Relaxed structures from a DFT study of the aqueous cleavage of the Si-Si bond of SiH3-SiH3 (a cluster model of silicon) by F⁻; 3 further explicit waters

They can include metastable forms and fragments. Learned potentials proposed many of the starting structures.

The reactants' complex (1 F, 12 H, 3 O and 2 Si atoms, charge -1, singlet), relaxed in B3LYP-D4 in a continuum of water:
18
pbc="F F F"
Si -0.367 -1.237 -1.638
Si 1.011 0.663 -1.651
F -0.208 0.078 1.053
O -0.933 -2.128 2.199
O -2.121 1.778 0.657
O 1.809 1.21 2.219
H -0.411 -1.83 -3.007
H -1.765 -0.911 -1.265
H 0.156 -2.291 -0.733
H 0.266 1.893 -1.283
H 2.177 0.505 -0.745
H 1.556 0.882 -3.023
H -0.794 -2.823 1.54
H -0.652 -1.287 1.738
H -1.378 1.124 0.795
H -1.864 2.27 -0.136
H 2.476 1.332 1.528
H 1.043 0.773 1.752

The products' complex (1 F, 12 H, 3 O and 2 Si atoms, charge -1, singlet), relaxed in B3LYP-D4 in a continuum of water:
18
pbc="F F F"
Si -1.607 -0.744 0.287
Si 2.425 -1.364 0.821
F -1.656 -2.46 0.769
O -0.981 1.306 -2.903
O -1.472 1.008 -0.269
O 0.77 2.301 0.502
H -2.948 -0.894 -0.352
H -1.552 -0.348 1.725
H -0.356 -1.009 -0.476
H 3.799 -1.53 1.362
H 1.783 -2.696 0.71
H 2.504 -0.729 -0.516
H -0.015 1.289 -2.971
H -1.166 1.2 -1.93
H -0.057 1.815 0.237
H -2.224 1.557 0.001
H 1.109 1.804 1.261
H 1.642 -0.505 1.741

An intermediate (1 F, 12 H, 3 O and 2 Si atoms, charge -1, singlet), relaxed in B3LYP-D4 in a continuum of water:
18
pbc="F F F"
Si 0.085 -0.288 -2.029
Si -1.359 1.1 -0.802
F 1.617 0.558 -1.258
O -0.053 -0.356 2.584
O -0.433 -2.609 1.02
O 2.008 0.887 1.31
H -1.152 -0.998 -2.663
H 0.609 -1.551 -1.418
H 0.633 0.163 -3.342
H -2.24 1.851 -1.747
H -2.277 0.269 0.032
H -0.756 2.115 0.11
H 0.674 0.146 2.132
H -0.822 0.234 2.554
H -0.316 -1.798 1.571
H -0.091 -2.353 0.148
H 1.861 0.786 0.332
H 2.011 1.843 1.466

An intermediate (1 F, 12 H, 3 O and 2 Si atoms, charge -1, singlet), relaxed in B3LYP-D4 in a continuum of water:
18
pbc="F F F"
Si -0.122 -0.552 2.041
Si 1.106 -2 -0.961
F -0.484 0.548 3.213
O 0.392 2.714 0.502
O -2.638 0.956 -1.328
O 0.114 1.067 -1.712
H 1.242 -0.203 1.607
H -0.208 -1.857 2.728
H -1.161 -0.361 1.015
H 0.401 -2.239 0.387
H 2.495 -2.411 -0.477
H 0.721 -3.348 -1.57
H 1.229 2.487 0.933
H 0.351 2.125 -0.286
H -1.668 0.995 -1.495
H -2.709 0.578 -0.438
H 0.458 1.369 -2.567
H 0.48 0.132 -1.592

An intermediate (1 F, 12 H, 3 O and 2 Si atoms, charge -1, singlet), relaxed in B3LYP-D4 in a continuum of water:
18
pbc="F F F"
Si 1.295 -1.845 -1.202
Si 0.311 0.316 2.481
F 1.666 -3.476 -1.533
O -1.248 1.137 -2.121
O 0.918 0.19 -0.81
O -2.281 1.124 0.399
H 2.255 -1.68 -0.091
H -0.13 -2.063 -0.875
H 1.632 -1.326 -2.544
H -0.257 1.14 3.632
H 1.787 0.505 2.808
H 0.136 -1.061 3.109
H -1.724 1.228 -1.257
H -2.567 1.975 0.766
H -1.138 2.043 -2.448
H 0.178 0.565 -1.361
H -1.455 0.899 0.908
H 0.622 0.328 0.139
